Relaxed surfaces of Li9Mg3Zn2 (Immm)

Miller indices refer to the conventional cell with roughly a = 4.7 Å, b = 10.0 Å, c = 11.2 Å. A slab's termination, or an adsorbate's site, needn't be the most stable one. Unless it was free, the lattice is the bulk crystal's, which may come from another functional.

A (011) slab (18 Li, 6 Mg and 4 Zn atoms), relaxed in r2SCAN+rVV10 with the first 11 atoms held:
28
Lattice="4.7047 0 0 2.3524 7.4663 0 0 0 28.045" pbc="T T F"
Li 2.352 7.408 11.538
Zn 2.352 1.631 11.918
Mg 2.352 4.347 12.522
Li 4.705 6.574 12.628
Li 4.705 2.285 13.521
Li 2.352 1.348 14.524
Mg 2.352 6.817 14.612
Li 4.705 4.82 14.7
Li 2.352 3.883 15.703
Li 4.705 7.06 16.596
Mg 4.705 1.82 16.702
Li 2.352 2.705 7.036
Li 2.352 6.424 6.976
Mg 4.705 4.452 8.12
Li 4.705 1.565 8.438
Mg 2.352 0.095 9.422
Li 2.352 5.607 9.572
Zn 2.352 3.004 9.683
Li 4.705 2.389 10.83
Li 4.705 4.816 10.847
Zn 4.705 4.487 17.32
Li 2.352 5.849 17.782
Li 2.352 2.54 18.33
Li 4.705 6.795 19.273
Zn 4.705 0.82 19.352
Mg 4.705 3.594 19.858
Li 2.352 5.68 20.697
Li 2.352 1.613 21.028

A (121) slab (36 Li, 12 Mg and 8 Zn atoms), relaxed in r2SCAN+rVV10 with the first 20 atoms held:
56
Lattice="7.8281 0 0 -0.9442 10.2302 0 0 0 26.7934" pbc="T T F"
Zn 6.505 4.136 11.033
Li 1.09 8.308 11.492
Mg 1.559 1.115 11.782
Li 5.001 6.23 11.782
Li 1.083 4.151 12.072
Zn 3.496 8.324 12.53
Mg 6.087 9.325 12.699
Li -0.419 6.319 12.75
Li 6.775 2.319 12.903
Li 4.357 0.942 13.173
Li 5.174 4.403 13.62
Li 2.757 3.025 13.89
Li 1.178 9.256 14.043
Mg 2.5 6.249 14.095
Zn 5.091 7.251 14.263
Li 0.62 1.193 14.722
Mg 0.145 4.23 15.012
Li 3.587 9.345 15.012
Li -0.33 7.266 15.302
Zn 3.026 1.209 15.76
Li -0.328 9.108 6.878
Li 7.169 4.28 7.398
Li 5.06 6.975 7.405
Mg 4.518 10.029 7.804
Zn 7.589 1.462 7.934
Li 2.657 4.869 8.107
Li 5.109 2.758 8.334
Li 2.493 1.117 8.429
Mg 2.203 8.079 8.598
Zn 5.01 5.225 9.304
Li 0.811 3.188 9.627
Mg -0.263 6.34 9.563
Li -0.5 9.526 9.559
Li 4.92 8.073 10.011
Li 6.487 1.392 10.433
Li 3.137 10.203 10.578
Li 2.603 6.073 10.736
Mg 3.841 3.196 10.967
Mg 5.69 2.149 15.827
Li 5.984 9.502 16.057
Li 5.45 5.371 16.215
Li 3.044 3.953 16.36
Li 3.667 7.501 16.782
Li 0.893 2.156 17.166
Li 1.259 6.049 17.234
Mg 1.022 9.235 17.23
Zn 4.522 0.119 17.49
Mg 6.384 7.496 18.195
Li 7.039 4.228 18.364
Li 4.422 2.587 18.46
Li 6.875 0.476 18.687
Zn 1.943 3.883 18.86
Mg 4.07 5.546 18.99
Li 2.363 1.065 19.396
Li 3.528 8.6 19.389
Li 1.087 6.467 19.916

A (141) slab (45 Li, 15 Mg and 10 Zn atoms), relaxed in r2SCAN+rVV10 with the first 20 atoms held:
70
Lattice="10.2736 0 0 3.0907 11.937 0 0 0 23.9541" pbc="T T F"
Li 10.027 5.959 10.272
Li 1.975 4.392 10.428
Mg 6.793 6.035 10.467
Mg 4.059 2.038 11.378
Li 8.877 3.681 11.417
Li 0.825 2.115 11.573
Li 8.423 11.03 11.838
Zn 11.86 6.885 11.9
Li 7.174 1.191 11.985
Li 3.81 5.382 11.977
Li 10.72 9.573 11.97
Mg 5.356 11.351 11.977
Zn 6.034 3.879 12.054
Li 12.562 11.671 12.116
Li 6.795 8.65 12.381
Li 9.017 7.083 12.538
Mg 3.561 8.726 12.576
Mg 11.101 4.729 13.488
Li 5.645 6.372 13.526
Li 7.867 4.806 13.682
Li 10.866 9.005 7.235
Li 7.996 10.199 7.163
Li 5.568 1.444 7.303
Li 13.157 11.752 7.31
Li 4.714 5.484 7.414
Mg 3.59 8.542 7.54
Li 9.162 6.445 7.665
Zn 8.144 1.679 7.875
Li 6.495 7.754 7.862
Mg 1.841 5.929 8.013
Zn 5.41 10.542 7.964
Li 7.245 4.217 8.093
Li 3.118 2.929 8.223
Mg 10.202 3.397 8.498
Mg 10.404 11.282 9.27
Li 1.638 0.827 9.355
Li 7.318 11.687 9.426
Zn 4.764 4.282 9.735
Li 6.513 2.328 9.786
Li 11.648 8.307 9.764
Mg 8.638 8.706 9.768
Li 3.143 10.48 9.825
Li 3.892 6.915 9.923
Zn 9.32 1.174 9.954
Li 5.627 9.123 10.067
Li 1.994 1.641 13.887
Li 3.728 3.849 14.031
Zn 8.574 9.591 14
Li 4.477 0.284 14.129
Mg 9.256 2.058 14.186
Li 6.246 2.457 14.19
Zn 2.856 6.482 14.219
Li 11.381 8.436 14.168
Li 3.393 11.014 14.528
Li 5.983 9.937 14.599
Mg 10.581 11.419 14.684
Mg 7.692 7.367 15.456
Li 4.503 7.835 15.732
Mg 5.78 4.835 15.941
Li 10.649 6.547 15.861
Zn 2.21 0.222 15.99
Li 1.126 3.01 16.092
Zn 9.75 9.085 16.079
Li 8.732 4.319 16.289
Mg 4.031 2.223 16.414
Li 2.906 5.28 16.541
Li 7.827 10.949 16.644
Li 7.028 1.759 16.719
Li 12.326 9.32 16.651
Li 9.898 0.565 16.791

A (123) slab (45 Li, 15 Mg and 10 Zn atoms), relaxed in r2SCAN+rVV10 with the first 24 atoms held:
70
Lattice="7.8281 0 0 -3.1172 13.1108 0 0 0 26.5091" pbc="T T F"
Li 1.997 9.605 11.26
Li -1.812 10.698 11.788
Zn 2.449 2.833 12.201
Li 1.118 0.239 12.377
Li 4.855 1.808 12.362
Mg 4.858 7.735 12.41
Li -0.051 6.422 12.708
Li 2.358 5.452 12.784
Mg 0.799 12.008 12.784
Li 4.767 4.483 12.861
Mg -0.142 3.17 13.159
Li -0.139 9.097 13.207
Li 3.598 10.666 13.192
Zn 2.267 8.072 13.368
Li 6.528 0.207 13.781
Li 2.719 1.3 14.309
Zn 3.862 6.546 14.721
Li 2.532 3.952 14.897
Li 6.269 5.52 14.882
Mg -1.556 11.448 14.931
Li 1.363 10.134 15.228
Mg 5.33 2.61 15.305
Li 3.772 9.165 15.305
Li -1.648 8.196 15.381
Li -1.505 7.094 6.824
Li 3 5.901 7.285
Li 3.323 2.319 7.385
Zn 3.963 8.552 7.509
Li 0.063 12.582 7.498
Mg 0.149 0.791 7.589
Li -1.59 10.03 7.808
Li 3.128 11.407 7.818
Mg 5.847 3.967 7.918
Mg 1.376 8.837 8.133
Li 0.918 3.611 8.198
Zn 5.414 1.054 8.448
Li 0.279 6.095 8.819
Li 4.827 6.804 9.211
Zn -2.02 12.119 9.49
Li 0.476 11.213 9.809
Li 4.299 9.695 9.883
Mg 3.518 3.996 9.953
Li 3.462 0.848 10.237
Li 0.985 1.698 10.169
Mg -0.692 8.387 10.333
Li 6.41 2.632 10.397
Li 2.253 6.945 10.56
Mg 3.271 12.628 10.656
Zn 0.886 4.346 10.814
Li 6.306 5.307 10.798
Li 1.29 12.81 15.64
Li 0.351 1.021 15.832
Mg 1.314 6.897 15.772
Zn 3.689 11.796 15.964
Li 0.095 3.932 16.287
Li 4.118 4.968 16.836
Zn 5.322 10.233 17.226
Mg 2.956 2.022 17.32
Li -0.123 9.211 17.393
Li 3.969 7.658 17.466
Li 5.786 0.709 17.721
Mg -1.086 6.397 17.791
Li -0.163 11.941 17.833
Mg 2.678 10.41 18.053
Zn 0.35 2.179 18.191
Li 1.619 4.701 18.453
Li -2.78 12.571 18.467
Li 5.855 3.546 18.625
Li 1.475 7.749 19.143
Li 5.595 9.061 19.504

A (114) slab (45 Li, 15 Mg and 10 Zn atoms), relaxed in r2SCAN+rVV10 with the first 23 atoms held:
70
Lattice="10.2736 0 0 -1.2979 10.6546 0 0 0 25.5582" pbc="T T F"
Mg 4.199 9.034 10.705
Zn 5.455 2.609 11.022
Mg 9.446 6.344 11.024
Li 7.266 9.217 11.002
Li 8.299 3.268 11.127
Li 2.406 6.548 11.073
Li 3.364 0.59 11.309
Li 6.463 4.942 11.886
Li -0.711 9.295 12.463
Li 4.628 6.616 12.646
Li 0.247 3.337 12.7
Mg 3.481 3.54 12.748
Li 5.661 0.668 12.77
Zn 7.472 7.276 12.751
Mg 8.728 0.85 13.068
Li 1.522 1.033 13.365
Zn 8.687 5.08 13.385
Mg 2.404 8.815 13.388
Li 5.638 9.019 13.436
Li 1.257 5.739 13.49
Li 6.596 3.061 13.672
Li -0.578 7.413 14.249
Li 3.819 1.111 14.826
Li 2.207 0.84 6.252
Li 0.316 4.048 6.326
Li 8.501 1.578 7.709
Zn 0.804 2.133 7.998
Li 3.264 3.402 8.035
Li 8.379 6.603 8.041
Li 2.59 9.06 7.967
Li -1.12 9.719 8.219
Li 4.34 6.497 8.303
Mg 6.012 9.215 8.257
Mg 1.304 6.077 8.519
Li 5.052 1.046 8.72
Zn 2.444 0.549 8.828
Mg 6.507 4.009 8.847
Li 9.586 4.01 8.968
Li 6.389 6.808 10.129
Li 0.869 8.84 10.2
Li 7.312 0.914 10.268
Li 1.849 3.475 10.311
Zn 4.253 4.762 10.282
Mg 0.169 1.031 10.477
Li 7.979 9.23 14.807
Li 3.565 5.902 15.002
Mg 6.654 6.024 15.017
Li 8.68 3.179 15.284
Zn 0.608 9.679 15.291
Mg 1.86 3.458 15.563
Mg 7.06 0.667 15.686
Li -0.002 0.879 15.714
Li 3.793 9.08 15.827
Zn 1.634 7.426 15.927
Li -0.483 5.502 15.958
Li 5.181 3.532 16.114
Li 6.521 8.32 16.825
Zn 4.754 1.003 17.329
Mg -0.756 8.216 17.262
Li 2.097 0.774 17.409
Mg 4.389 6.561 17.581
Mg -0.189 3.06 17.864
Li 7.558 5.475 17.852
Li 1.439 5.752 17.932
Li 9.035 0.01 18.126
Li 2.408 9.001 18.125
Zn 5.074 9.984 18.112
Li 6.97 2.242 18.287
Li 3.465 3.287 18.355
Li 6.406 8.161 19.557

A (132) slab (45 Li, 15 Mg and 10 Zn atoms), relaxed in r2SCAN+rVV10 with the first 24 atoms held:
70
Lattice="7.8281 0 0 -2.358 13.7304 0 0 0 26.0696" pbc="T T F"
Mg -1.741 10.799 10.933
Zn 3.496 9.786 11.004
Li 3.413 12.705 10.96
Li 4.17 1.169 11.166
Li 1.083 5.623 11.541
Li -0.419 7.889 11.69
Mg 1.559 2.603 11.973
Li 1.178 11.048 12.256
Li -0.324 13.314 12.406
Li 6.775 4.038 12.78
Zn 5.091 9.151 12.942
Li 5.174 6.231 12.986
Mg 2.5 8.138 13.013
Li 3.587 11.362 13.176
Mg 7.031 0.856 13.339
Li 4.357 2.762 13.367
Zn 2.082 13.574 13.411
Li 2.757 4.956 13.573
Li -0.33 9.41 13.947
Li -1.833 11.677 14.096
Mg 0.145 6.391 14.38
Li 2.122 1.105 14.663
Li 0.62 3.371 14.812
Li 5.361 7.825 15.186
Li -0.379 4.582 6.897
Li 1.549 11.03 7.101
Li -1.747 12.951 7.599
Li 2.919 5.327 7.858
Mg 3.308 8.404 8
Li -1.462 9.358 8.001
Zn -0.182 1.953 8.164
Mg 5.436 0.371 8.336
Li 5.37 3.513 8.338
Zn 5.38 6.353 8.331
Li 2.573 1.821 8.734
Mg 0.311 6.925 8.751
Li 3.89 11.174 8.797
Li 0.833 4.013 9.428
Mg 0.664 12.496 9.603
Li 1.138 9.555 9.798
Li 0.385 0.229 10.235
Li 5.325 8.015 10.305
Zn 6.432 5.348 10.407
Li 2.953 7.004 10.386
Li 6.54 2.486 10.648
Mg 3.882 4.274 10.732
Li 3.694 10.014 15.323
Mg 1.07 11.815 15.351
Zn 3.692 12.908 15.39
Li 4.528 1.279 15.559
Mg 5.645 4.633 15.762
Li 3.044 6.427 15.772
Zn 3.063 3.607 15.895
Li 1.264 8.729 15.974
Li 6.914 1.853 16.355
Li -1.668 13.23 16.439
Mg -1.371 10.224 16.746
Li 0.906 4.949 16.917
Li -0.991 7.164 17.545
Li 3.836 11.598 17.639
Zn 4.559 2.628 17.713
Li 1.504 13.593 17.721
Mg 1.771 2.072 17.785
Mg 4.029 8.509 17.861
Zn 1.657 7.219 18.037
Li 3.588 5.161 18.288
Li 1.235 10.091 18.392
Li 6.781 3.89 18.644
Li 6.519 0.815 18.741
Li -1.071 12.527 19.024

A (132) slab (72 Li, 24 Mg and 16 Zn atoms), relaxed in r2SCAN+rVV10 with the first 26 atoms held:
112
Lattice="7.8281 0 0 -2.358 13.7304 0 0 0 33.2892" pbc="T T F"
Li 2.122 1.105 14.663
Li 0.62 3.371 14.812
Li 5.361 7.825 15.186
Zn 3.677 12.938 15.348
Li 3.761 10.019 15.393
Mg 1.086 11.925 15.42
Li 4.531 1.419 15.583
Mg 5.618 4.643 15.746
Zn 3.026 3.63 15.818
Li 2.943 6.55 15.773
Li 1.343 8.743 15.979
Li -1.744 13.197 16.354
Li 6.94 1.734 16.503
Mg -1.269 10.178 16.786
Li 0.709 4.892 17.069
Li -0.794 7.158 17.219
Li 3.947 11.612 17.593
Li 4.705 0.076 17.799
Mg 2.031 1.982 17.827
Zn 4.622 2.995 17.755
Li 3.117 5.206 17.989
Zn 1.613 7.418 18.224
Mg 4.204 8.431 18.152
Li 1.529 10.337 18.18
Li -0.071 12.531 18.386
Li 7.028 3.254 18.76
Li -0.386 4.555 6.951
Li 1.643 11.074 7.019
Li -1.749 12.924 7.594
Li 2.902 5.328 7.833
Li -1.417 9.366 7.937
Mg 3.319 8.37 8.065
Zn -0.195 1.935 8.165
Mg 5.458 0.334 8.325
Li 5.326 3.464 8.332
Zn 5.354 6.327 8.317
Li 2.567 1.814 8.555
Mg 0.314 6.891 8.795
Li 3.888 11.187 8.843
Li 0.864 3.958 9.462
Mg 0.711 12.476 9.547
Li 1.135 9.577 9.676
Li 0.458 0.264 10.209
Li 5.417 8.062 10.247
Zn 6.409 5.287 10.354
Li 2.883 7.028 10.52
Li 6.5 2.454 10.679
Mg 3.815 4.27 10.69
Mg -1.692 10.905 10.942
Li 4.025 1.181 10.998
Zn 3.47 9.741 10.969
Li 3.467 12.762 11.079
Li 0.92 5.495 11.688
Li -0.234 7.974 11.714
Mg 1.516 2.547 12.02
Li 1.17 10.96 12.175
Li -0.296 13.279 12.398
Li 5.188 6.415 12.681
Li 6.641 4.071 12.826
Zn 5.114 9.146 12.837
Mg 2.514 8.203 13.173
Li 3.538 11.302 13.193
Li 4.299 2.685 13.339
Mg 7.049 0.85 13.359
Zn 2.089 13.589 13.38
Li 2.84 4.998 13.561
Li -0.376 9.436 13.99
Li -1.864 11.707 14.081
Mg 0.142 6.411 14.428
Li 5.532 5.527 18.876
Mg 7.52 0.211 19.175
Li -0.636 8.662 19.471
Li 5.645 10.901 19.581
Li 4.788 1.645 20.026
Mg 0.593 5.775 20.205
Zn 3.196 6.762 20.155
Li 3.36 3.953 20.264
Li 1.818 9.055 20.326
Mg 2.796 12.184 20.462
Li 1 2.57 20.719
Zn 0.183 11.178 20.69
Li 2.506 0.177 21.03
Li 5.578 7.113 21.072
Li 4.138 9.418 21.44
Mg 6.15 4.071 21.568
Li 6.688 1.097 21.907
Li 5.579 12.346 21.91
Li 1.817 7.587 22.432
Li 3.672 5.531 22.502
Zn 1.844 10.563 22.531
Mg -0.824 9.416 22.556
Li 1.218 4.21 22.918
Mg 3.838 2.425 23.033
Zn 1.216 1.412 23.099
Li -0.693 6.434 23.24
Li 2.517 13.292 23.337
Li -0.043 12.13 23.41
Mg 4.582 7.937 24.007
Li 4.029 10.866 23.992
Li 6.862 2.677 24.113
Li 1.438 9.174 24.679
Mg 5.358 13.527 24.842
Zn 2.679 0.443 24.856
Li 4.96 4.851 24.958
Mg 2.15 6.287 25.149
Zn -0.153 4.885 25.242
Li 1.823 2.958 25.487
Li -1.38 10.573 25.48
Li 4.977 1.37 25.808
Li 1.824 11.997 25.769
Li -0.797 7.464 25.947
Li 3.627 8.805 26.646

A (013) slab (54 Li, 18 Mg and 12 Zn atoms), relaxed in r2SCAN+rVV10 with the first 34 atoms held:
84
Lattice="9.4094 0 0 2.3524 15.5528 0 0 0 24.925" pbc="T T F"
Li 2.352 1.489 10.456
Li 7.057 1.489 10.456
Li 2.352 8.241 10.695
Li 7.057 8.241 10.695
Zn 4.705 11.957 10.881
Zn 9.409 11.957 10.881
Li 4.705 6.99 11.26
Li 9.409 6.99 11.26
Li 2.352 10.753 11.355
Li 7.057 10.753 11.355
Li 4.705 14.515 11.451
Li 9.409 14.515 11.451
Zn 4.705 9.548 11.829
Zn 9.409 9.548 11.829
Li 2.352 13.265 12.015
Li 7.057 13.265 12.015
Li 4.705 4.464 12.255
Li 9.409 4.464 12.255
Mg 4.705 0.874 12.598
Mg 9.409 0.874 12.598
Li 2.352 3.164 12.694
Li 7.057 3.164 12.694
Mg 2.352 6.265 13.123
Mg 7.057 6.265 13.123
Li 2.352 9.365 13.551
Li 7.057 9.365 13.551
Mg 4.705 11.656 13.647
Mg 9.409 11.656 13.647
Li 4.705 8.066 13.991
Li 9.409 8.066 13.991
Li 4.705 14.817 14.23
Li 9.409 14.817 14.23
Zn 4.705 2.981 14.416
Zn 9.409 2.981 14.416
Li 9.399 4.319 6.663
Li 4.697 3.883 6.856
Li 9.405 1.493 7.421
Li 3.023 0.768 7.606
Li 6.371 0.772 7.603
Zn 2.379 5.463 7.583
Zn 7.008 5.456 7.567
Li 2.305 8.212 7.612
Li 7.094 8.198 7.6
Zn 2.153 3.133 8.18
Zn 7.239 3.134 8.173
Li 4.698 6.458 8.535
Li 9.398 6.386 8.603
Li 4.661 13.515 8.673
Li 9.446 13.513 8.679
Li 2.353 11.799 9.003
Li 7.048 11.878 9.008
Mg 4.713 9.698 9.166
Mg 9.393 9.71 9.173
Li 4.705 3.024 9.548
Li 9.401 3.211 9.744
Mg 7.055 15.077 9.717
Mg 2.351 15.189 9.653
Mg 2.407 5.044 10.287
Mg 6.996 5.05 10.281
Li 7.045 1.712 14.706
Li 2.351 1.726 14.778
Li 2.378 13.547 14.774
Li 7.032 13.513 14.751
Li 9.352 5.552 14.984
Li 4.761 5.573 15.222
Zn 4.728 0.492 15.449
Zn 9.381 0.543 15.46
Li 2.317 4.362 15.472
Li 7.119 4.143 15.843
Mg 2.326 7.537 15.937
Li 2.32 11.001 15.862
Li 7.103 10.989 15.859
Mg 7.125 7.525 15.965
Li 4.715 9.506 16.414
Mg 4.715 12.835 16.528
Mg 9.395 12.941 16.491
Li 9.424 9.461 16.556
Li 2.327 0.327 17.008
Mg 4.268 2.651 17.021
Mg 9.821 2.727 17.044
Li 7.06 0.682 17.094
Li 2.325 14.403 17.635
Li 7.069 14.426 17.648
Li 9.521 6.007 17.664
